Relaxed crystal structures

BaBiBS4 (C2/m), relaxed in PBE:
{"group": "C2/m", "cell": {"a": 15.183, "b": 6.281, "c": 7.762, "beta": 100.84}, "sites": [["Ba", "4i", 0.1809, 0, 0.1869], ["Bi", "4i", 0.4527, 0, 0.2412], ["B", "4i", 0.1042, 0, 0.6571], ["S", "4i", 0.0347, 0, 0.8212], ["S", "4i", 0.3408, 0, 0.9548], ["S", "8j", 0.1398, 0.2478, 0.572]]}

BaB2S4 (Cc), relaxed in PBE:
{"group": "Cc", "cell": {"a": 6.801, "b": 15.929, "c": 6.072, "beta": 109.03}, "sites": [["Ba", "4a", 0.236, 0.1542, 0.448], ["B", "4a", 0.8035, 0.0184, 0.8361], ["B", "4a", 0.5478, 0.1325, 0.0257], ["S", "4a", -0.0204, 0.9904, 0.1472], ["S", "4a", 0.7052, 0.1334, 0.8329], ["S", "4a", 0.5548, 0.0516, 0.2387], ["S", "4a", 0.8591, 0.2849, 0.4815]]}

LaBS3 (Pna21), relaxed in PBE:
{"group": "Pna2_1", "cell": {"a": 7.502, "b": 5.939, "c": 10.09}, "sites": [["La", "4a", 0.3641, 0.9276, 0.989], ["B", "4a", 0.4155, 0.446, 0.8165], ["S", "4a", 0.2892, 0.418, 0.9709], ["S", "4a", 0.5675, 0.6832, 0.8015], ["S", "4a", 0.3808, 0.2332, 0.6903]]}

LiBS2 (Pna21), relaxed in PBE:
{"group": "Pna2_1", "cell": {"a": 5.686, "b": 7.566, "c": 5.606}, "sites": [["Li", "4a", 0.072, 0.6196, 0], ["B", "4a", 0.0568, 0.1254, 0.0121], ["S", "4a", 0.0343, 0.0931, 0.3596], ["S", "4a", 0.1139, 0.663, 0.4208]]}

Li2AlBS4 (Pc), relaxed in PBE:
{"group": "Pn", "cell": {"a": 5.956, "b": 6.164, "c": 7.707, "beta": 90.17}, "sites": [["Li", "2a", 0.995, 0.8414, 0.622], ["Li", "2a", 0.5012, 0.6771, 0.3785], ["B", "2a", 0.0041, 0.8163, 0.1232], ["Al", "2a", 0.5033, 0.6852, 0.871], ["S", "2a", 0.3317, 0.7987, 0.1165], ["S", "2a", 0.8847, 0.6935, 0.9106], ["S", "2a", 0.9006, 0.6692, 0.3324], ["S", "2a", 0.9045, 0.1178, 0.133]]}

LiBe2BS4 (Pmn21), relaxed in PBE:
{"group": "Pmn2_1", "cell": {"a": 7.133, "b": 5.857, "c": 5.657}, "sites": [["Li", "2a", 0.5, 0.8382, 0.008], ["Be", "4b", 0.2481, 0.3282, 1.0136], ["B", "2a", 0, 0.8145, 0.0125], ["S", "4b", 0.2192, 0.6644, 0.8875], ["S", "2a", 0, 0.1369, 0.9233], ["S", "2a", 0.5, 0.2115, 0.8573]]}

LiBe2BS4 (Pc), relaxed in PBE:
{"group": "Pn", "cell": {"a": 5.674, "b": 6.064, "c": 6.858, "beta": 90.14}, "sites": [["Li", "2a", 0.5, 0.662, 0.375], ["Be", "2a", 0.4981, 0.6826, 0.8694], ["Be", "2a", -0.0018, 0.8509, 0.6202], ["B", "2a", -0.0006, 0.8353, 0.1217], ["S", "2a", 0.3434, 0.8366, 0.1085], ["S", "2a", 0.8716, 0.7012, 0.8851], ["S", "2a", 0.9089, 0.6635, 0.356], ["S", "2a", 0.8719, 0.1306, 0.1349]]}

Li2AlBS4 (P21), relaxed in PBE:
{"group": "P2_1", "cell": {"a": 7.756, "b": 5.858, "c": 6.191, "beta": 89.51}, "sites": [["Li", "2a", 0.6278, 0.9895, 0.0706], ["Li", "2a", 0.8865, 0.995, 0.5964], ["B", "2a", 0.1107, -0.0097, 0.0647], ["Al", "2a", 0.357, 0.0105, 0.5668], ["S", "2a", 0.09, 0.3338, 0.0502], ["S", "2a", 0.383, 0.3927, 0.5515], ["S", "2a", 0.3267, 0.9055, 0.9215], ["S", "2a", 0.1269, 0.9002, 0.3671]]}
